Relaxed surfaces of MgCdAgAlTe4 (I-4)

Miller indices refer to the conventional cell with roughly a = 6.3 Å, c = 12.4 Å. A slab's termination, or an adsorbate's site, needn't be the most stable one. Unless it was free, the lattice is the bulk crystal's, which may come from another functional.

A (102) slab (5 Ag, 5 Al, 5 Cd, 5 Mg and 20 Te atoms), relaxed in r2SCAN+rVV10 with the first 8 atoms held:
40
Lattice="6.3423 0 0 0 17.9849 0 0 0 23.5691" pbc="T T F"
Te 4.849 0.076 11.696
Te 4.665 4.619 11.743
Mg 3.171 2.283 11.785
Al 3.171 6.779 11.785
Te 4.665 8.939 11.827
Ag 3.171 11.275 11.785
Cd 3.171 15.771 11.785
Te 4.849 13.482 11.873
Te 4.839 4.545 6.713
Te 4.741 13.327 7.138
Te 4.792 9.092 7.201
Te 5.114 0.023 7.263
Cd 3.68 2.338 7.879
Mg 3.642 6.643 7.854
Ag 3.754 15.759 7.947
Al 3.621 11.231 8.006
Ag 5.905 4.443 9.234
Mg 6.253 13.607 9.441
Al 0.045 0.052 9.499
Te 1.567 11.306 9.515
Te 1.513 15.85 9.505
Te 1.444 2.29 9.604
Cd 0.049 8.896 9.573
Te 1.606 6.564 9.67
Te 1.413 11.316 13.934
Te 1.71 6.837 13.964
Al 0.037 13.54 14.034
Te 1.417 15.787 14.029
Te 1.652 2.149 14.106
Cd 0.04 4.572 14.056
Ag 6.003 0.062 14.25
Mg 6.213 8.944 14.208
Cd 3.623 11.172 15.622
Mg 3.614 15.843 15.642
Al 3.708 2.251 15.658
Ag 3.833 6.715 15.701
Te 5.013 13.57 16.253
Te 4.937 4.324 16.463
Te 4.944 9.014 16.613
Te 4.689 0.134 16.687

A (110) slab (6 Ag, 6 Al, 6 Cd, 6 Mg and 24 Te atoms), relaxed in r2SCAN+rVV10 with the first 24 atoms held:
48
Lattice="8.9693 0 0 0 12.7499 0 0 0 27.854" pbc="T T F"
Te 6.727 4.748 11.554
Te 2.243 11.123 11.554
Ag 0 0 11.685
Mg 4.485 0 11.685
Mg 0 6.375 11.685
Ag 4.485 6.375 11.685
Te 2.242 4.748 11.815
Te 6.727 11.123 11.815
Te 0.13 1.626 13.927
Te 4.354 1.626 13.927
Al 2.242 3.187 13.927
Cd 6.727 3.187 13.927
Te 4.615 8.001 13.927
Te 8.839 8.001 13.927
Cd 2.242 9.562 13.927
Al 6.727 9.562 13.927
Te 2.243 4.748 16.039
Te 6.727 11.123 16.039
Mg 0 0 16.169
Ag 4.485 0 16.169
Ag 0 6.375 16.169
Mg 4.485 6.375 16.169
Te 6.727 4.748 16.299
Te 2.242 11.123 16.299
Te 6.32 4.462 7.133
Te 2.383 10.891 7.234
Ag 7.983 6.197 8.117
Mg 0.87 12.126 8.953
Te 4.304 7.62 9.179
Te 4.58 1.385 9.292
Al 6.411 3.309 9.342
Al 2.529 9.491 9.335
Te 8.69 1.74 9.404
Te 0.159 8.107 9.543
Cd 2.261 2.68 9.973
Cd 6.488 8.966 10.026
Cd 2.481 2.591 17.828
Cd 6.708 9.054 17.881
Te 8.81 1.732 18.311
Al 6.441 3.116 18.519
Te 0.279 8.115 18.45
Al 2.558 9.684 18.512
Te 4.39 7.76 18.562
Te 4.666 1.245 18.675
Mg 8.099 5.751 18.901
Ag 0.986 12.572 19.737
Te 6.587 4.516 20.62
Te 2.65 10.837 20.721

A (101) slab (3 Ag, 3 Al, 3 Cd, 3 Mg and 12 Te atoms), relaxed in r2SCAN+rVV10 with the first 12 atoms held:
24
Lattice="6.3423 0 0 -3.1711 7.1201 0 0 0 30.6577" pbc="T T F"
Te 4.849 0.709 11.488
Ag 0 5.708 12.101
Te 1.494 3.504 12.879
Al 0 1.442 13.52
Te -1.678 6.499 14.162
Mg 3.171 4.295 14.94
Te 4.849 2.174 15.553
Cd 3.171 0.029 16.36
Te 1.678 5.005 17.166
Ag 0 2.883 17.779
Te 1.494 0.68 18.557
Al 3.171 5.737 19.199
Te 1.206 6.615 7.275
Te 1.559 2.339 8.321
Al 0.402 4.635 8.537
Mg -0.052 0.176 9.088
Te -1.691 5.072 9.995
Cd 3.12 2.759 10.609
Te 4.569 3.578 19.844
Mg 3.006 1.421 20.769
Te 1.538 6.34 21.187
Cd 0.342 3.775 21.603
Ag 0.229 0.514 22.493
Te 1.98 2.297 23.207

A (103) slab (3 Ag, 3 Al, 3 Cd, 3 Mg and 12 Te atoms), relaxed in r2SCAN+rVV10 with the first 10 atoms held:
24
Lattice="6.3423 0 0 -3.1711 11.4518 0 0 0 24.5745" pbc="T T F"
Te -1.677 7.433 10.313
Ag 3.171 9.732 10.731
Te 1.678 0.426 11.25
Cd 0 2.689 11.613
Te 1.677 4.952 11.976
Mg 0 7.098 12.496
Te 1.493 9.397 12.913
Al 3.171 0.054 13.379
Te 4.665 2.164 13.844
Ag 3.171 4.463 14.261
Te 2.136 5.826 7.489
Te 1.995 10.154 8.13
Ag 0.223 4.225 8.201
Cd 0.6 7.874 8.702
Te 4.565 3.078 9.414
Mg 3.723 0.433 9.474
Al 3.166 5.305 9.82
Te -1.487 6.638 14.757
Cd 3.198 9.019 15.269
Mg 0.502 2.014 15.501
Te -1.271 11.134 15.623
Al 0.614 6.439 16.283
Te 1.684 4.151 16.656
Te 1.602 8.409 17.444
